Hexagonal CaLa3As3S from first principles

CaLa3As3S was modelled from BaLa3As3S (P-6m2; itself a randomly generated crystal) by replacing Ba by Ca.

Structure relaxed by PBEsol in our DFT code. Also run on that structure: the hybrid HSE06 (VASP) and r2SCAN (VASP). Relaxed separately: the machine-learned potential MACE-MPA-0.

Computing times, on virtual CPUs of a shared Intel Xeon (Granite Rapids) server
Method | k-points | One run
PBEsol (our DFT code) | 6×6×2 | 31 s on 1 CPU
r2SCAN (VASP) | 6×6×2 | not given
HSE06 (VASP) | 3×3×1 | not given
MACE-MPA-0 | n/a | under 1 s on 1 CPU
One run is the wall time to compute the 8-atom cell from scratch, at fixed geometry with those k-points, plus any analysis of its bands, orbitals and charges, which differs between methods.

A machine-learned potential finds that this structure, once disturbed, distorts and gains at least 310 meV per atom. The formation energy's elemental references include the S8 molecule.

{"space_group": "P-6m2 (No. 187)", "abc_angstrom": [5.033, 5.033, 11.76], "angles": [90, 90, 120], "sites": [["S", "1b", 0, 0, 0.5], ["As", "2i", 0.6667, 0.3333, 0.2655], ["As", "1a", 0, 0, 0], ["Ca", "1d", 0.3333, 0.6667, 0.5], ["La", "1e", 0.6667, 0.3333, 0], ["La", "2g", 0, 0, 0.2582]]}

Ca has 3 S at 2.91 Å.

At 0 K, PBEsol finds it unstable against strain.

Property | Method and value
Band gap (eV) | PBEsol gives 0.54, HSE06 gives 1.00, r2SCAN gives 0.86
Formation energy (eV/atom) | PBEsol gives −1.314, MACE-MPA-0 gives −1.411
Volume per atom (Å³) | PBEsol gives 32.24, MACE-MPA-0 gives 32.92
Harmonic-mean electron mass (m_e) | PBEsol gives 0.597
Harmonic-mean hole mass (m_e) | PBEsol gives 0.33
Highest TO phonon at Γ (cm⁻¹) | PBEsol gives 280, MACE-MPA-0 gives 273

In PBEsol the gap is indirect; the valence edge is mainly As p and La f; the conduction edge is mainly La d.